Relaxed structures from a DFT study of interstitial H near the interface of Si3N4 on Si(001)

They can include metastable forms and reference structures, such as a clean host or a free molecule. Learned potentials proposed many of the starting structures, and made any amorphous part.

A periodic cell (H19N72Si163, charge -1), relaxed in r2SCAN:
254
Lattice="11.5491 0 0 0 11.5491 0 0.5542 0.4135 28.1478" pbc="T T T"
N 6.762 3.564 0.027
Si 6.585 8.955 0.063
N 6.579 10.644 0.129
H 0.189 5.911 0.337
N 3.913 3.951 0.492
N 4.173 0.219 0.565
Si 9.738 0.467 0.79
Si 9.932 4.542 0.945
Si 9.741 8.459 0.978
Si 2.233 3.514 1.243
Si 5.519 3.822 1.212
Si 2.562 11.548 1.239
Si 2.856 7.778 1.385
Si 5.66 11.434 1.412
Si 5.239 7.859 1.573
H 0.756 3.648 1.733
Si 10.02 2.377 2.212
Si 2.23 5.751 2.425
Si 9.811 6.372 2.364
Si 5.891 5.821 2.519
Si 9.658 10.21 2.484
Si 5.992 1.947 2.572
Si 2.19 9.685 2.597
Si 2.306 1.803 2.728
Si 5.744 9.708 2.944
Si 8.056 2.172 3.703
Si 0.232 6.075 3.707
Si 0.236 2.122 3.795
Si 7.902 6.05 3.759
Si 0.119 9.895 3.787
Si 4.021 5.85 3.954
Si 7.853 9.864 3.961
Si 4.171 1.935 4.072
Si 3.87 9.77 4.24
Si 0.21 4.107 5.094
Si 7.951 4.081 5.111
Si 0.172 0.227 5.226
Si 7.909 0.289 5.228
Si 0.179 7.933 5.155
Si 7.875 7.891 5.238
Si 4.071 3.95 5.303
Si 3.994 7.751 5.37
Si 4.03 0.145 5.525
Si 9.855 4.064 6.508
Si 9.816 0.184 6.619
Si 2.082 4.038 6.561
Si 6.043 4.04 6.563
Si 2.038 7.862 6.626
Si 5.972 7.865 6.63
Si 9.824 7.872 6.564
Si 2.027 0.205 6.707
Si 6.039 0.195 6.705
Si 9.827 2.163 7.921
Si 9.829 5.952 7.936
Si 2.055 2.163 7.991
Si 5.999 2.161 7.99
Si 2.071 5.937 7.961
Si 5.989 5.94 7.965
Si 2.083 9.774 7.994
Si 6.005 9.773 8.004
Si 9.811 9.775 7.969
Si 4.024 2.161 9.299
Si 7.929 2.16 9.328
Si 11.726 5.938 9.339
Si 4.025 5.961 9.288
Si 7.906 5.953 9.319
Si 4.038 9.777 9.318
Si 11.702 2.159 9.354
Si 7.905 9.749 9.371
Si 11.727 9.753 9.363
Si 4.031 0.191 10.601
Si 7.908 0.197 10.62
Si 11.727 0.184 10.633
Si 4.012 4.075 10.686
Si 7.896 4.074 10.726
Si 11.728 4.068 10.748
Si 4.029 7.847 10.706
Si 7.887 7.819 10.753
Si 11.738 7.821 10.752
Si 5.961 0.227 11.93
Si 2.116 0.208 11.962
Si 5.926 4.088 12.05
Si 9.814 11.679 11.979
Si 2.124 4.083 12.102
Si 9.811 4.076 12.101
Si 2.131 7.832 12.126
Si 5.93 7.827 12.109
Si 9.81 7.784 12.118
Si 5.891 2.129 13.319
Si 9.819 2.064 13.276
Si 2.084 9.857 13.334
Si 5.987 9.871 13.282
Si 2.156 2.105 13.358
Si 9.807 9.76 13.361
Si 2.151 5.932 13.608
Si 5.891 5.912 13.569
Si 9.814 5.919 13.604
Si 7.863 2.019 14.533
Si 11.739 2.023 14.601
Si 4.056 10.019 14.577
Si 7.872 9.736 14.681
Si 11.718 9.778 14.72
Si 4.035 2.192 14.797
Si 7.82 5.844 14.927
Si 11.773 5.924 14.996
Si 4.035 5.924 15.123
Si 7.859 11.717 15.926
Si 4.129 8.219 15.98
Si 11.65 11.723 16.026
Si 4.021 0.277 16.13
Si 7.876 3.738 16.081
Si 11.728 3.789 16.104
Si 7.779 7.864 16.153
Si 11.847 7.977 16.252
Si 4.005 3.802 16.579
H 9.617 9.784 17.14
Si 9.69 0.674 17.292
Si 9.805 3.15 17.285
Si 9.748 8.296 17.315
Si 2.366 8.675 17.402
Si 6.038 11.696 17.39
Si 2 11.783 17.405
Si 5.916 8.526 17.472
Si 6.182 3.213 17.645
Si 1.817 3.304 17.737
N 6.082 10.129 18.186
N 2.116 10.242 18.263
N 6.291 1.544 18.454
N 1.636 1.634 18.485
N 2.781 7.427 18.55
N 5.665 7.371 18.747
H 6.395 6.667 18.817
N 9.814 3.998 18.87
N 6.661 4.331 18.944
N 1.349 4.523 18.94
H 11.595 7.172 18.902
H 6.814 10.094 18.908
N 4.029 5.092 19.433
Si 4.189 6.825 19.413
N 11.136 9.879 19.445
Si 9.931 11.143 19.409
Si 1.365 7.325 19.544
Si 9.826 8.702 19.623
Si 8.237 4.062 19.672
Si 11.34 4.246 19.758
Si 1.25 10.141 19.797
Si 0.788 1.358 20.052
N 8.753 10.065 20.128
N 10.675 0.858 20.231
Si 6.428 1.676 20.216
Si 5.38 4.292 20.188
Si 2.483 4.886 20.266
H 10.054 1.64 20.414
N 7.836 2.611 20.607
N 0.504 2.918 20.646
N 1.644 8.724 20.55
N 5.117 2.695 20.695
N 1.757 6.324 20.819
N 1.597 11.527 20.809
H 4.021 10.261 20.86
N 9.299 7.746 20.988
H 6.133 8.653 21.039
N 8.402 5.04 21.086
N 4.168 7.162 21.186
N 10.96 5.059 21.269
N 6.003 0.549 21.5
Si 2.591 7.718 21.534
H 6.531 5.781 21.608
Si 8.355 9.201 21.608
N 5.792 5.092 21.663
Si 9.604 6.139 21.693
N 6.629 9.207 21.736
N 3.103 4.358 21.807
N 4 10.384 21.874
Si 11.254 3.474 22.039
Si 8.304 3.579 21.993
Si 4.898 1.786 22.156
Si 4.298 5.691 22.219
Si 2.665 11.459 22.232
Si 5.709 10.56 22.295
N 3.184 1.561 22.355
N 9.788 2.767 22.376
H 11.591 8.767 22.512
Si 2.512 3.089 22.833
H 11.031 11.538 22.793
N 11.308 7.953 23.047
N 2.418 8.069 23.116
N 0.825 3.007 23.198
N 8.97 9.519 23.235
N 9.289 6.397 23.428
N 7.989 3.79 23.7
N 8.225 0.921 23.84
N 5.454 2.026 23.809
Si 9.823 8.064 23.844
N 2.108 10.819 23.8
N 10.899 11.495 23.803
Si 9.103 2.393 23.897
N 4.227 5.933 23.916
Si 1.11 7.412 23.93
N 1.363 5.768 24.047
N 6.054 10.809 24.003
H 4.445 7.902 24.248
Si 9.235 11.063 24.178
Si 2.678 9.23 24.325
Si 6.595 0.868 24.443
N 3.087 3.515 24.365
H 0.605 5.249 24.488
Si 8.376 5.304 24.49
Si 2.824 5.193 24.732
N 4.315 8.808 24.688
Si 11.973 2.715 24.822
Si 0.807 11.52 24.768
N 7.033 6.284 24.895
Si 5.485 5.623 25.046
N 10.267 2.474 25.07
Si 4.468 2.782 25.069
N 1.412 8.413 25.324
Si 5.572 9.75 25.294
N 1.297 1.466 25.506
N 10.107 8.384 25.56
N 5.214 4.125 25.809
N 11.922 4.086 25.832
N 8.819 10.825 25.853
N 9.078 4.84 26.022
N 11.906 10.696 26.144
N 6.592 0.996 26.184
Si 10.299 3.704 26.238
N 3.933 1.686 26.28
N 6.994 8.827 26.283
Si 11.679 9.018 26.274
Si 8.829 9.213 26.36
N 2.786 5.357 26.455
Si 6.76 7.064 26.459
N 4.768 10.556 26.53
N 5.184 6.502 26.584
Si 2.314 1.715 26.916
Si 5.046 0.617 26.995
H 4.074 10.01 27.023
Si 8.021 11.936 27.032
Si 1.391 4.558 27.101
Si 4.39 5.052 27.094
H 10.321 3.259 27.629
Si 8.546 5.062 27.698
N 7.798 6.585 27.693
N 2.044 3.163 27.839
Si 12.022 11.073 27.824
N 9.061 1.331 27.886
N 11.624 9.244 28.035
N 2.057 11.878 27.988
H 7.607 3.001 28.088
N 11.883 5.479 28.103
H 8.411 7.309 28.058
H 3.017 8.339 28.099
N 8.864 9.001 28.069

A periodic cell (H19N72Si163, charge -1), relaxed in r2SCAN:
254
Lattice="11.5491 0 0 0 11.5491 0 0.5542 0.4135 28.1478" pbc="T T T"
H 7.272 2.561 0.046
Si 6.558 8.964 0.03
N 6.934 3.53 0.068
N 6.568 10.652 0.113
N 11.521 4.849 0.195
H 0.216 5.833 0.222
N 4.169 0.256 0.534
N 4.124 4.062 0.478
Si 9.761 0.445 0.762
Si 9.975 4.528 0.987
Si 9.715 8.457 0.952
Si 2.53 0.066 1.145
Si 5.711 3.852 1.239
Si 2.863 7.922 1.373
Si 5.646 11.454 1.388
Si 5.24 7.888 1.575
Si 2.958 3.972 1.766
Si 9.931 2.361 2.211
Si 9.794 6.392 2.36
Si 2.158 1.95 2.516
Si 9.651 10.211 2.463
Si 5.956 1.944 2.592
Si 5.913 5.875 2.563
Si 2.205 6.033 2.584
Si 2.2 9.809 2.613
H 4.061 3.979 2.8
Si 5.738 9.742 2.936
Si 8.008 2.183 3.725
Si 0.181 2.2 3.76
Si 0.162 6.147 3.764
Si 7.91 6.105 3.791
Si 0.11 9.941 3.772
Si 4.029 1.97 4.008
Si 7.849 9.898 3.952
Si 4.056 5.95 4.051
Si 3.877 9.824 4.251
Si 7.926 4.113 5.115
Si 0.184 4.152 5.108
Si 0.168 0.288 5.191
Si 7.901 0.312 5.238
Si 0.168 8.011 5.186
Si 4.035 3.971 5.31
Si 7.877 7.946 5.258
Si 4.007 7.845 5.434
Si 4.009 0.207 5.505
Si 9.826 4.104 6.516
Si 9.818 0.231 6.61
Si 2.06 4.08 6.574
Si 6.014 4.072 6.564
Si 9.815 7.929 6.588
Si 2.012 0.247 6.694
Si 6.018 0.244 6.693
Si 2.028 7.915 6.651
Si 5.986 7.926 6.666
Si 9.814 2.2 7.925
Si 9.811 5.993 7.941
Si 2.034 2.197 7.991
Si 5.986 2.197 7.993
Si 2.05 5.98 7.968
Si 5.971 5.976 7.966
Si 2.058 9.828 8.005
Si 5.994 9.835 8.018
Si 9.806 9.832 7.981
Si 4.007 2.191 9.297
Si 7.914 2.192 9.33
Si 4.008 5.993 9.289
Si 7.887 5.984 9.321
Si 11.707 5.97 9.345
Si 4.02 9.817 9.319
Si 11.686 2.189 9.359
Si 7.895 9.8 9.378
Si 11.712 9.791 9.38
Si 4.013 0.225 10.604
Si 7.895 0.235 10.631
Si 11.709 0.218 10.646
Si 3.995 4.104 10.682
Si 7.88 4.104 10.726
Si 11.712 4.097 10.75
Si 4.01 7.879 10.703
Si 7.869 7.855 10.747
Si 11.719 7.85 10.757
Si 5.943 0.254 11.932
Si 2.1 0.233 11.966
Si 5.908 4.11 12.046
Si 9.797 11.705 11.989
Si 2.108 4.105 12.101
Si 9.795 4.098 12.101
Si 9.79 7.806 12.116
Si 2.113 7.854 12.126
Si 5.911 7.853 12.103
Si 9.8 2.087 13.281
Si 5.872 2.152 13.319
Si 2.066 9.876 13.331
Si 5.967 9.893 13.277
Si 2.139 2.127 13.359
Si 9.787 9.778 13.36
Si 5.872 5.933 13.562
Si 9.795 5.939 13.602
Si 2.134 5.95 13.606
Si 7.843 2.034 14.531
Si 11.721 2.035 14.6
Si 4.037 10.03 14.573
Si 7.851 9.747 14.676
Si 11.7 9.787 14.714
Si 4.016 2.206 14.796
Si 7.8 5.855 14.922
Si 11.755 5.933 14.99
Si 4.018 5.934 15.118
Si 7.839 11.726 15.918
Si 4.112 8.226 15.973
Si 11.631 11.73 16.021
Si 4.001 0.284 16.124
Si 7.854 3.75 16.079
Si 11.707 3.797 16.1
Si 7.756 7.873 16.145
Si 11.831 7.984 16.243
Si 3.985 3.809 16.579
H 9.6 9.79 17.125
Si 9.669 0.676 17.285
Si 9.783 3.152 17.277
Si 9.729 8.301 17.298
Si 2.349 8.671 17.395
Si 6.017 11.698 17.379
Si 1.981 11.78 17.398
Si 5.894 8.527 17.469
Si 6.159 3.216 17.64
Si 1.796 3.301 17.728
N 6.062 10.133 18.177
N 2.099 10.237 18.253
N 6.271 1.545 18.44
N 1.617 1.631 18.475
N 2.761 7.419 18.541
N 5.64 7.37 18.74
H 6.381 6.68 18.829
N 9.791 3.989 18.864
N 6.636 4.326 18.943
N 1.325 4.514 18.93
H 11.575 7.166 18.886
H 6.791 10.099 18.901
N 4.007 5.079 19.425
Si 4.167 6.812 19.408
N 11.118 9.871 19.429
Si 9.912 11.136 19.399
Si 1.343 7.314 19.533
Si 9.81 8.693 19.604
Si 8.213 4.048 19.665
Si 11.319 4.233 19.749
Si 1.231 10.13 19.786
Si 0.771 1.351 20.044
N 8.735 10.053 20.113
N 10.658 0.849 20.222
Si 6.405 1.665 20.203
Si 5.355 4.281 20.188
Si 2.459 4.871 20.258
H 10.037 1.627 20.42
N 1.622 8.713 20.543
N 7.814 2.596 20.599
N 0.489 2.909 20.64
N 5.091 2.68 20.682
N 1.732 6.311 20.806
H 4.004 10.246 20.834
N 1.579 11.516 20.791
N 9.28 7.729 20.96
H 6.106 8.632 21.013
N 8.377 5.024 21.078
N 4.145 7.141 21.18
N 10.939 5.05 21.254
N 5.976 0.527 21.474
Si 2.568 7.698 21.523
H 6.497 5.767 21.617
Si 8.33 9.176 21.585
N 5.761 5.074 21.669
Si 9.582 6.123 21.669
N 6.605 9.185 21.709
N 3.074 4.341 21.799
N 3.978 10.358 21.85
Si 11.239 3.469 22.034
Si 8.287 3.562 21.986
Si 4.875 1.764 22.138
Si 4.261 5.669 22.224
Si 2.644 11.433 22.213
N 3.161 1.536 22.346
Si 5.687 10.539 22.271
N 9.774 2.751 22.358
H 11.593 8.738 22.514
H 10.97 11.52 22.73
Si 2.489 3.07 22.828
N 11.295 7.923 23.04
N 2.4 8.008 23.112
N 0.805 3.015 23.196
N 8.937 9.483 23.213
N 9.269 6.381 23.396
N 7.983 3.771 23.695
N 10.853 11.455 23.74
N 8.209 0.9 23.81
N 5.45 2.012 23.777
Si 9.801 8.037 23.818
N 2.067 10.756 23.752
Si 9.096 2.37 23.881
N 4.191 5.898 23.926
Si 1.089 7.364 23.931
N 6.034 10.788 23.981
N 1.333 5.729 24.116
Si 9.201 11.032 24.143
H 4.412 7.865 24.285
Si 2.65 9.19 24.299
Si 6.582 0.85 24.414
N 3.078 3.483 24.356
Si 8.38 5.29 24.469
H 0.597 5.23 24.626
N 4.288 8.796 24.678
Si 0.754 11.46 24.7
Si 11.971 2.686 24.822
Si 2.797 5.139 24.78
N 7.028 6.257 24.873
Si 4.462 2.748 25.046
Si 5.481 5.589 25.013
N 10.256 2.46 25.056
N 1.391 8.382 25.315
Si 5.554 9.73 25.277
N 1.29 1.381 25.392
N 10.073 8.341 25.539
N 5.235 4.085 25.791
N 8.794 10.795 25.82
N 11.94 4.032 25.885
N 9.125 4.871 25.987
N 11.835 10.66 26.092
N 6.595 0.984 26.155
N 3.922 1.616 26.207
Si 10.306 3.688 26.225
Si 11.641 8.984 26.238
N 6.976 8.803 26.266
Si 8.804 9.186 26.336
Si 6.746 7.036 26.432
N 2.791 5.215 26.522
N 5.164 6.487 26.533
N 4.798 10.524 26.548
Si 2.28 1.584 26.824
Si 5.052 0.605 26.964
H 4.003 10.047 26.951
Si 8.021 11.92 27.003
Si 4.42 5.024 27.064
Si 1.454 4.315 27.225
H 10.206 3.247 27.613
Si 8.634 5.084 27.669
N 7.78 6.557 27.675
N 1.915 2.853 27.824
Si 12.028 11.011 27.775
N 9.082 1.287 27.859
N 2.101 11.692 27.881
N 11.598 9.2 28
H 8.338 7.305 28.075
H 2.981 8.372 28.097
N 8.835 8.991 28.05

A periodic cell (H19N72Si163, charge -1), relaxed in r2SCAN:
254
Lattice="11.5491 0 0 0 11.5491 0 0.5542 0.4135 28.1478" pbc="T T T"
H 7.244 2.583 0.017
N 6.886 3.546 0.049
N 11.418 5.076 0.047
Si 6.562 8.968 0.059
N 6.554 10.657 0.13
H 0.138 6.039 0.211
N 4.054 3.956 0.472
N 4.155 0.24 0.569
Si 9.734 0.486 0.804
Si 9.939 4.611 0.956
Si 9.717 8.502 0.989
Si 2.486 3.454 1.132
Si 5.656 3.804 1.232
Si 2.543 11.548 1.238
H 0.124 2.697 1.333
Si 2.804 7.734 1.342
Si 5.644 11.448 1.425
Si 5.204 7.844 1.554
Si 10.332 2.441 2.018
Si 2.116 5.661 2.342
Si 9.761 6.416 2.378
Si 5.884 5.816 2.519
Si 9.613 10.252 2.497
Si 6.014 1.93 2.624
Si 2.148 9.658 2.578
Si 2.251 1.819 2.726
Si 5.705 9.695 2.933
Si 8.09 2.112 3.719
Si 0.171 6.043 3.706
Si 7.87 6.031 3.786
Si 0.08 9.891 3.78
Si 0.206 2.111 3.866
Si 3.955 5.77 3.89
Si 4.139 1.927 4.045
Si 7.806 9.867 3.975
Si 3.824 9.74 4.223
Si 7.898 4.027 5.105
Si 0.16 4.099 5.134
Si 0.147 7.92 5.143
Si 7.834 7.884 5.239
Si 0.124 0.201 5.25
Si 7.825 0.291 5.253
Si 4.031 3.921 5.304
Si 3.93 7.701 5.319
Si 3.977 0.127 5.502
Si 9.79 4.052 6.518
Si 9.748 0.165 6.62
Si 2.047 4.034 6.572
Si 6.005 4.035 6.565
Si 2.001 7.845 6.617
Si 5.91 7.834 6.606
Si 9.786 7.856 6.558
Si 1.989 0.19 6.71
Si 5.97 0.16 6.718
Si 9.786 2.146 7.921
Si 9.784 5.942 7.939
Si 5.949 2.144 7.984
Si 2.018 2.152 7.994
Si 2.036 5.932 7.969
Si 5.937 5.928 7.968
Si 5.931 9.738 8
Si 2.048 9.757 7.992
Si 9.771 9.759 7.966
Si 7.883 2.147 9.321
Si 3.986 2.153 9.304
Si 7.86 5.947 9.318
Si 11.686 5.93 9.339
Si 3.985 5.96 9.301
Si 3.99 9.756 9.334
Si 11.662 2.148 9.353
Si 7.852 9.727 9.354
Si 11.689 9.739 9.359
Si 3.995 0.181 10.602
Si 7.868 0.18 10.607
Si 11.696 0.172 10.63
Si 3.976 4.069 10.689
Si 7.857 4.064 10.719
Si 11.694 4.059 10.746
Si 3.986 7.837 10.726
Si 7.845 7.811 10.753
Si 11.703 7.812 10.754
Si 5.93 0.22 11.928
Si 2.083 0.202 11.963
Si 5.894 4.083 12.05
Si 9.778 11.669 11.969
Si 2.089 4.079 12.104
Si 9.776 4.07 12.096
Si 2.091 7.826 12.138
Si 5.895 7.823 12.116
Si 9.774 7.78 12.116
Si 5.866 2.124 13.318
Si 9.79 2.056 13.269
Si 2.054 9.855 13.339
Si 5.959 9.869 13.285
Si 2.128 2.1 13.358
Si 9.78 9.756 13.359
Si 2.12 5.927 13.614
Si 5.863 5.908 13.571
Si 9.785 5.915 13.601
Si 7.84 2.018 14.532
Si 11.711 2.021 14.598
Si 4.03 10.021 14.578
Si 7.848 9.738 14.682
Si 11.69 9.779 14.722
Si 4.011 2.192 14.795
Si 7.795 5.844 14.928
Si 11.744 5.923 14.998
Si 4.01 5.924 15.124
Si 7.841 11.718 15.929
Si 4.11 8.221 15.98
Si 11.63 11.725 16.029
Si 4.004 0.28 16.132
Si 7.863 3.74 16.079
Si 11.711 3.788 16.102
Si 7.762 7.867 16.153
Si 11.828 7.979 16.254
Si 3.99 3.804 16.577
H 9.601 9.79 17.14
Si 9.673 0.679 17.294
Si 9.793 3.153 17.286
Si 9.73 8.302 17.316
Si 2.35 8.681 17.402
Si 6.022 11.701 17.392
Si 1.984 11.788 17.404
Si 5.9 8.532 17.469
Si 6.172 3.218 17.644
Si 1.807 3.311 17.734
N 6.065 10.134 18.189
N 2.105 10.249 18.265
N 1.625 1.642 18.485
N 6.282 1.551 18.456
N 2.767 7.437 18.555
N 5.655 7.378 18.745
H 6.379 6.666 18.802
N 9.81 4.003 18.872
N 6.655 4.338 18.942
N 1.342 4.532 18.94
H 11.582 7.184 18.914
H 6.799 10.097 18.907
N 4.022 5.103 19.434
Si 4.179 6.836 19.411
N 11.13 9.894 19.448
Si 9.925 11.159 19.411
Si 1.354 7.336 19.551
Si 9.819 8.718 19.62
Si 8.232 4.072 19.671
Si 11.336 4.253 19.758
Si 1.244 10.152 19.8
Si 0.785 1.37 20.055
N 8.746 10.082 20.13
N 10.672 0.873 20.234
Si 6.425 1.688 20.216
Si 5.376 4.304 20.185
Si 2.477 4.896 20.267
H 10.053 1.654 20.422
N 7.834 2.622 20.61
N 1.635 8.736 20.558
N 5.114 2.707 20.696
N 0.51 2.93 20.654
N 1.752 6.335 20.825
N 1.596 11.54 20.812
H 4.019 10.273 20.864
N 9.299 7.763 20.988
H 6.134 8.665 21.045
N 8.402 5.052 21.084
N 4.162 7.178 21.184
N 10.96 5.073 21.267
N 6.003 0.563 21.501
Si 2.586 7.73 21.538
H 6.534 5.794 21.598
Si 8.355 9.218 21.61
N 5.792 5.107 21.657
Si 9.604 6.154 21.685
N 6.629 9.219 21.743
N 3.105 4.376 21.811
N 3.999 10.4 21.877
Si 11.26 3.493 22.045
Si 8.31 3.59 21.993
Si 4.9 1.8 22.156
Si 4.299 5.708 22.212
Si 2.665 11.476 22.234
Si 5.71 10.576 22.296
N 3.184 1.579 22.364
N 9.796 2.779 22.376
H 11.603 8.788 22.515
Si 2.519 3.112 22.841
H 11.032 11.573 22.798
N 11.315 7.978 23.053
N 2.421 8.082 23.122
N 0.833 3.046 23.212
N 8.974 9.541 23.235
N 9.301 6.419 23.417
N 8.002 3.81 23.701
N 5.464 2.045 23.806
Si 9.827 8.086 23.841
N 2.11 10.837 23.804
N 10.903 11.523 23.808
N 8.235 0.945 23.851
Si 9.116 2.416 23.902
N 4.237 5.953 23.91
Si 1.112 7.432 23.939
N 6.059 10.829 24.002
N 1.369 5.789 24.075
H 4.451 7.926 24.237
Si 9.241 11.084 24.185
Si 2.68 9.248 24.326
Si 6.602 0.886 24.445
N 3.099 3.538 24.375
H 0.614 5.27 24.517
Si 8.399 5.328 24.479
Si 2.842 5.219 24.74
N 4.317 8.828 24.685
Si 11.994 2.748 24.838
Si 0.812 11.541 24.771
N 7.052 6.307 24.876
Si 5.507 5.644 25.022
N 10.288 2.518 25.068
Si 4.485 2.799 25.065
N 1.414 8.434 25.332
Si 5.575 9.769 25.291
N 1.311 1.488 25.513
N 10.104 8.402 25.561
N 5.246 4.144 25.795
N 11.958 4.09 25.893
N 8.824 10.844 25.859
N 9.119 4.889 26.005
N 11.906 10.715 26.143
N 6.594 1.008 26.185
Si 10.316 3.733 26.25
N 3.951 1.697 26.272
N 6.994 8.85 26.273
Si 11.674 9.041 26.275
Si 6.78 7.089 26.437
Si 8.827 9.233 26.365
N 2.828 5.397 26.466
N 4.767 10.568 26.531
N 5.207 6.528 26.563
Si 2.339 1.724 26.91
Si 8.017 0.399 27.043
Si 5.055 0.625 27.002
H 4.068 10.021 27.017
Si 1.442 4.604 27.135
Si 4.447 5.077 27.076
H 10.262 3.262 27.629
Si 8.599 5.104 27.684
N 7.8 6.6 27.678
N 2.172 3.217 27.834
Si 11.999 11.096 27.823
N 9.047 1.34 27.904
N 11.603 9.259 28.034
N 2.043 11.909 27.984
H 8.384 7.328 28.08
H 2.983 8.331 28.056
N 8.843 9.019 28.073
